Relaxed structures: P4/mmm CoPt(101) on C2/c Y2SiO5(11-1)

6 cells of CoPt(101) on 1 of Y2SiO5(11-1), with [010] along [1-10]; the film is strained by +4.4% and −0.9% in the plane and −1.9% along its normal. The learned potential PET-MAD placed the film on the substrate, for up to three pairs of terminations. DFT then relaxed up to 6 Å on each side of the interface, with the rest of the substrate held and the rest of the film rigid, and the same atoms of each slab alone.

The interface (36 Co, 80 O, 36 Pt, 16 Si and 32 Y atoms), relaxed in r2SCAN+rVV10:
200
Lattice="7.9476 0 0 -0.1044 9.5448 0 0 0 48" pbc="T T F"
O 3.548 8.671 6.834
O 0.922 3.661 7.006
Y 4.084 6.621 7.153
O 2.619 1.518 7.609
O 5.452 4.922 7.627
Y 1.409 8.827 7.697
O 0.156 1.09 7.933
Si 1.235 2.329 7.855
O 2.191 6.558 8.037
Y 4.394 0.55 8.411
Y 0.463 5.214 8.467
O 7.532 7.509 8.468
O 5.329 2.5 8.977
Si 5.303 4.134 9.031
O 4.872 7.447 8.983
O 1.173 2.959 9.398
Si 6.354 7.928 9.519
O 2.545 8.983 9.531
O 6.093 9.52 9.742
O 6.704 4.426 9.886
O 3.997 4.655 9.873
Y 7.222 1.972 10.294
Y 3.17 6.748 10.391
O 1.357 5.557 10.552
Si 2.288 0.057 11.016
O 6.557 7.28 10.995
Y 2.388 3.555 11.134
O 0.717 0.311 11.183
O 3.171 1.407 11.182
Y 7.481 5.396 11.801
O 2.825 8.429 11.942
O 0.404 3.325 12.066
O 6.283 1.477 12.301
O 3.729 5.921 12.465
Y 7.011 8.903 12.544
O 3.505 3.375 13.149
Y 4.277 1.236 13.178
O 5.938 4.474 13.153
O 0.182 7.056 13.259
Si 4.364 4.738 13.391
O 5.174 8.804 13.755
Y 7.342 2.803 13.947
Y 3.345 7.6 14.003
O 2.602 0.195 14.31
O 7.853 0.328 14.471
O 0.321 4.816 14.66
Si 0.208 6.441 14.767
O 4.047 5.287 14.908
O 5.449 1.877 15.026
Si 1.341 0.723 15.167
O 1.228 2.347 15.274
O 1.644 6.836 15.463
O 6.895 6.968 15.624
Y 6.048 9.109 15.931
Y 2.155 4.36 15.987
O 4.218 7.904 16.179
Si 5.132 2.426 16.543
O 1.367 0.107 16.675
O 3.558 2.689 16.781
O 5.992 3.788 16.785
Y 5.219 5.928 16.756
Y 2.381 7.805 17.39
O 5.768 1.242 17.469
O 3.214 5.686 17.633
O 1.163 3.862 17.892
Y 1.995 1.744 18.135
O 6.556 8.306 18.056
O 6.333 5.761 18.74
O 0.818 6.859 18.744
Y 7.105 3.621 18.769
O 3.01 9.441 18.85
Si 7.192 7.123 18.982
O 0.159 1.645 19.346
Y 2.222 5.189 19.538
Y 6.276 0.44 19.594
O 5.43 2.58 19.901
O 2.732 2.713 20.062
O 3.148 7.202 20.251
Si 3.036 8.826 20.358
O 6.875 7.672 20.499
O 0.329 4.262 20.617
Si 4.168 3.108 20.758
O 4.056 4.732 20.866
O 4.472 9.221 21.054
O 1.775 9.353 21.215
Y 1.032 1.949 21.522
Y 4.982 6.745 21.578
O 7.15 0.744 21.77
Si 0.012 4.811 22.134
O 4.194 2.493 22.266
Y 0.099 8.313 22.347
O 6.386 5.075 22.372
O 0.871 6.173 22.376
Y 5.313 0.645 22.981
O 0.648 3.628 23.06
O 6.041 8.072 23.224
O 3.924 6.269 23.449
O 1.562 1.102 23.602
Y 4.81 4.168 23.662
O 1.213 8.118 24.345
O 3.659 9.235 24.338
Y 1.98 5.981 24.401
O 5.791 2.305 24.451
Si 2.086 9.47 24.541
O 3.047 4.035 24.946
Y 1.284 2.77 25.128
Y 5.074 7.6 25.186
O 5.613 5.238 25.474
O 6.244 0.04 25.71
O 0.386 4.852 25.82
Si 6.01 1.638 25.91
O 1.854 0.51 26.041
O 3.164 6.579 26.196
Si 6.946 5.478 26.418
O 7.482 2.089 26.452
O 7.001 7.099 26.503
O 4.817 2.077 26.926
Y 4.037 4.307 27.06
Y -0.055 9.047 27.133
O 2.249 3.029 27.312
O 4.205 8.526 27.519
Si 3.14 7.31 27.67
O 6.514 4.689 27.771
Y 3.079 0.92 27.891
O 1.726 8.013 28.067
Y 0.268 3.225 28.175
O 0.778 1.033 28.591
O 3.534 5.99 28.576
Co 0.644 1.083 30.465
Pt 4.565 3.334 30.523
Co 3.193 5.861 30.479
Pt 1.851 8.222 30.485
Pt 7.148 8.17 30.521
Pt 4.529 8.304 30.504
Co 5.858 1.129 30.605
Pt 1.949 3.45 30.594
Co 5.899 5.884 30.553
Pt 7.174 3.442 30.718
Co 0.53 5.929 30.666
Co 3.316 1.189 30.767
Pt 7.232 0.351 32.643
Pt 4.525 5.083 32.621
Co 3.156 7.438 32.592
Co 5.805 7.481 32.638
Pt 4.577 0.216 32.743
Pt 1.919 0.258 32.674
Co 0.62 2.702 32.716
Pt 1.874 5.096 32.697
Pt 7.169 5.134 32.746
Co 0.553 7.517 32.67
Co 5.83 2.714 32.751
Co 3.242 2.762 32.754
Pt 1.895 1.862 34.814
Pt 4.542 1.865 34.829
Pt 7.194 1.879 34.829
Co 0.547 4.288 34.834
Co 3.203 4.297 34.826
Co 5.822 4.302 34.826
Pt 1.839 6.664 34.823
Pt 4.488 6.658 34.793
Pt 7.136 6.71 34.825
Co 3.121 9.046 34.831
Co 0.471 9.077 34.823
Co 5.818 9.064 34.833
Co 0.56 1.072 36.961
Co 3.209 1.072 36.961
Co 5.859 1.072 36.961
Pt 1.859 3.458 36.961
Pt 4.508 3.458 36.961
Pt 7.157 3.458 36.961
Co 0.508 5.845 36.961
Co 3.157 5.845 36.961
Co 5.806 5.845 36.961
Pt 1.806 8.231 36.961
Pt 4.456 8.231 36.961
Pt 7.105 8.231 36.961
Pt 1.893 0.315 39.087
Pt 4.542 0.315 39.087
Pt 7.191 0.315 39.087
Co 0.542 2.701 39.087
Co 3.192 2.701 39.087
Co 5.841 2.701 39.087
Pt 1.841 5.088 39.087
Pt 4.49 5.088 39.087
Pt 7.139 5.088 39.087
Co 0.49 7.474 39.087
Co 3.139 7.474 39.087
Co 5.789 7.474 39.087
Pt 1.875 1.944 41.214
Pt 4.524 1.944 41.214
Pt 7.174 1.944 41.214
Co 0.525 4.331 41.214
Co 3.174 4.331 41.214
Co 5.823 4.331 41.214
Pt 1.823 6.717 41.214
Pt 4.472 6.717 41.214
Pt 7.121 6.717 41.214
Co 0.472 9.103 41.214
Co 3.122 9.103 41.214
Co 5.771 9.103 41.214

The strained slab of P4/mmm CoPt(101) alone (36 Co and 36 Pt atoms), relaxed in r2SCAN+rVV10:
72
Lattice="7.9476 0 0 -0.1044 9.5448 0 0 0 24" pbc="T T F"
Co 0.624 1.154 6.731
Co 3.273 1.154 6.731
Co 5.922 1.154 6.731
Pt 1.918 3.434 6.653
Pt 4.567 3.434 6.653
Pt 7.217 3.434 6.653
Co 0.572 5.926 6.731
Co 3.221 5.926 6.731
Co 5.87 5.926 6.731
Pt 1.866 8.207 6.653
Pt 4.515 8.207 6.653
Pt 7.165 8.207 6.653
Pt 1.932 0.339 8.798
Pt 4.581 0.339 8.798
Pt 7.23 0.339 8.798
Co 0.578 2.765 8.789
Co 3.227 2.765 8.789
Co 5.876 2.765 8.789
Pt 1.88 5.112 8.798
Pt 4.529 5.112 8.798
Pt 7.178 5.112 8.798
Co 0.525 7.537 8.789
Co 3.175 7.537 8.789
Co 5.824 7.537 8.789
Pt 1.912 1.94 10.928
Pt 4.561 1.94 10.928
Pt 7.21 1.94 10.928
Co 0.559 4.34 10.928
Co 3.208 4.34 10.928
Co 5.858 4.34 10.928
Pt 1.86 6.712 10.928
Pt 4.509 6.712 10.928
Pt 7.158 6.712 10.928
Co 0.507 9.112 10.928
Co 3.156 9.112 10.928
Co 5.805 9.112 10.928
Co 0.591 1.17 13.063
Co 3.24 1.17 13.063
Co 5.889 1.17 13.063
Pt 1.89 3.557 13.063
Pt 4.539 3.557 13.063
Pt 7.188 3.557 13.063
Co 0.539 5.943 13.063
Co 3.188 5.943 13.063
Co 5.837 5.943 13.063
Pt 1.837 8.329 13.063
Pt 4.487 8.329 13.063
Pt 7.136 8.329 13.063
Pt 1.924 0.413 15.19
Pt 4.573 0.413 15.19
Pt 7.222 0.413 15.19
Co 0.573 2.8 15.19
Co 3.223 2.8 15.19
Co 5.872 2.8 15.19
Pt 1.872 5.186 15.19
Pt 4.521 5.186 15.19
Pt 7.17 5.186 15.19
Co 0.521 7.572 15.19
Co 3.17 7.572 15.19
Co 5.819 7.572 15.19
Pt 1.906 2.043 17.316
Pt 4.555 2.043 17.316
Pt 7.204 2.043 17.316
Co 0.555 4.429 17.316
Co 3.205 4.429 17.316
Co 5.854 4.429 17.316
Pt 1.854 6.815 17.316
Pt 4.503 6.815 17.316
Pt 7.152 6.815 17.316
Co 0.503 9.201 17.316
Co 3.152 9.201 17.316
Co 5.802 9.201 17.316
